Relaxed surfaces of PbHfS3 (Pnma)

Miller indices refer to the conventional cell with roughly a = 7.1 Å, b = 9.8 Å, c = 6.8 Å. A slab's termination, or an adsorbate's site, needn't be the most stable one. Unless it was free, the lattice is the bulk crystal's, which may come from another functional.

A (010) slab (8 Hf, 8 Pb and 24 S atoms), relaxed in r2SCAN+rVV10 with the first 20 atoms held:
40
Lattice="6.701 0 0 0 7.0191 0 0 0 32.4467" pbc="T T F"
Pb 6.572 0.486 12.344
S 0.701 3.378 12.344
Pb 3.479 3.996 12.344
S 2.649 6.888 12.344
S 4.627 2.138 14.273
S 5.425 5.648 14.273
Hf 3.351 0 14.766
Hf 0 3.51 14.766
S 1.276 1.372 15.259
S 2.074 4.881 15.259
S 4.052 0.131 17.188
Pb 3.222 3.023 17.188
S 6 3.641 17.188
Pb 0.129 6.533 17.188
S 1.276 1.372 19.117
S 2.074 4.881 19.117
Hf 3.351 0 19.61
Hf 0 3.51 19.61
S 4.627 2.138 20.103
S 5.425 5.648 20.103
S 3.846 0.082 7.421
S 6.205 3.591 7.421
Pb 3.585 2.893 7.763
Pb 6.467 6.402 7.763
S 1.225 1.269 9.522
S 2.126 4.779 9.522
Hf 0.032 3.409 9.824
Hf 3.318 6.919 9.824
S 4.554 2.161 10.307
S 5.497 5.671 10.307
S 0.756 3.348 22.034
S 2.595 6.858 22.034
Pb 6.43 0.417 22.307
Pb 3.621 3.926 22.307
S 4.709 2.048 24.187
S 5.342 5.557 24.187
Hf 3.151 0.022 24.323
Hf 0.199 3.532 24.323
S 1.243 1.36 25.027
S 2.108 4.869 25.027

A (101) slab (12 Hf, 12 Pb and 36 S atoms), relaxed in r2SCAN+rVV10:
60
Lattice="9.6879 0 0 0 9.7042 0 0 0 29.5888" pbc="T T F"
S 0.56 1.806 7.442
S 4.284 1.806 7.442
Pb 2.422 3.839 7.757
Pb 2.422 9.567 8.127
S 5.398 4.611 9.324
S 9.133 4.611 9.324
S 2.422 6.586 9.264
S 7.266 1.527 9.502
Hf 4.915 2.178 9.753
Hf 9.617 2.178 9.753
Hf 0.078 6.83 10.16
Hf 4.766 6.83 10.16
S 2.422 2.745 10.28
S 7.266 7.375 10.322
S 0.487 9.346 10.324
S 4.357 9.346 10.324
Pb 7.266 4.538 11.826
Pb 7.266 0.027 11.969
S 5.252 2.526 12.373
S 9.28 2.526 12.373
S 0.563 6.224 12.389
S 4.281 6.224 12.389
Pb 2.422 8.864 12.596
Pb 2.422 3.935 12.811
S 5.326 9.135 14.191
S 9.206 9.135 14.191
S 2.422 1.436 14.258
S 7.266 6.097 14.361
Hf 0 1.864 14.794
Hf 4.844 1.864 14.794
Hf 0 6.716 14.794
Hf 4.844 6.716 14.794
S 2.422 7.335 15.228
S 7.266 2.292 15.331
S 0.482 4.297 15.398
S 4.362 4.297 15.398
Pb 7.266 9.497 16.778
Pb 7.266 4.568 16.992
S 0.408 1.202 17.216
S 4.436 1.202 17.216
S 5.407 7.208 17.2
S 9.125 7.208 17.2
Pb 2.422 3.701 17.62
Pb 2.422 8.894 17.763
S 7.266 0.983 19.308
S 5.331 4.086 19.264
S 9.201 4.086 19.264
S 2.422 6.057 19.267
Hf 4.922 6.602 19.428
Hf 9.61 6.602 19.428
Hf 0.071 1.55 19.835
Hf 4.773 1.55 19.835
S 2.422 2.2 20.087
S 7.266 6.846 20.325
S 0.554 8.821 20.264
S 4.29 8.821 20.264
Pb 7.266 3.865 21.462
Pb 7.266 9.594 21.831
S 5.404 1.922 22.147
S 9.127 1.922 22.147

A (100) slab (8 Hf, 8 Pb and 24 S atoms), relaxed in r2SCAN+rVV10:
40
Lattice="6.701 0 0 0 9.6879 0 0 0 28.2717" pbc="T T F"
S 4.656 5.161 7.569
S 4.656 9.37 7.569
Pb 3.646 2.422 8.246
S 0.729 7.266 8.51
S 6.271 2.422 8.819
Hf 6.51 4.999 9.056
Pb 3.512 7.266 9.132
Hf 6.51 9.533 9.056
S 2.105 0.532 10.145
S 2.105 4.312 10.145
S 5.417 5.338 11.13
S 5.417 9.193 11.13
Pb 0.154 2.422 11.849
S 2.62 7.266 12.203
Hf 3.18 0.017 12.317
Hf 3.18 4.827 12.317
S 4.026 2.422 12.478
Pb 6.628 7.266 13.009
S 1.194 0.483 13.746
S 1.194 4.361 13.746
S 4.544 5.327 14.526
S 4.544 9.205 14.526
Pb 3.278 2.422 15.263
S 0.675 7.266 15.794
Hf 6.531 4.861 15.954
Hf 6.531 9.671 15.954
S 5.971 2.422 16.069
Pb 3.504 7.266 16.423
S 2.066 0.494 17.142
S 2.066 4.35 17.142
S 5.456 5.376 18.126
S 5.456 9.156 18.126
Pb 0.162 2.422 19.14
Hf 3.159 0.155 19.216
Hf 3.159 4.689 19.216
S 2.92 7.266 19.453
S 4.08 2.422 19.761
Pb 0.296 7.266 20.026
S 1.305 0.317 20.702
S 1.305 4.526 20.702

A (001) slab (8 Hf, 8 Pb and 24 S atoms), relaxed in r2SCAN+rVV10:
40
Lattice="7.0191 0 0 0 9.6879 0 0 0 27.6038" pbc="T T F"
S 4.956 5.153 7.515
S 4.956 9.379 7.515
S 6.981 2.422 8.188
Pb 4.141 2.422 8.562
Pb 3.456 7.266 8.556
Hf 6.787 0.041 9.011
Hf 6.787 4.803 9.011
S 0.284 7.266 9.308
S 2.147 0.494 9.998
S 2.147 4.35 9.998
S 5.585 0.513 10.997
S 5.585 4.331 10.997
S 3.638 7.266 11.347
Pb 0.546 2.422 11.998
Hf 3.301 4.856 12.101
Pb 6.509 7.266 12.144
Hf 3.301 9.676 12.101
S 3.35 2.422 12.856
S 1.287 5.374 13.419
S 1.287 9.158 13.419
S 4.796 5.374 14.185
S 4.796 9.158 14.185
S 6.86 2.422 14.748
Hf 6.81 4.856 15.503
Pb 3 7.266 15.46
Hf 6.81 9.676 15.503
Pb 4.055 2.422 15.606
S 0.129 7.266 16.257
S 2.076 0.513 16.607
S 2.076 4.331 16.607
S 5.656 0.494 17.606
S 5.656 4.35 17.606
S 3.793 7.266 18.296
Hf 3.278 0.041 18.593
Hf 3.278 4.803 18.593
Pb 0.631 2.422 19.042
Pb 6.965 7.266 19.048
S 3.472 2.422 19.415
S 1.446 5.153 20.089
S 1.446 9.379 20.089
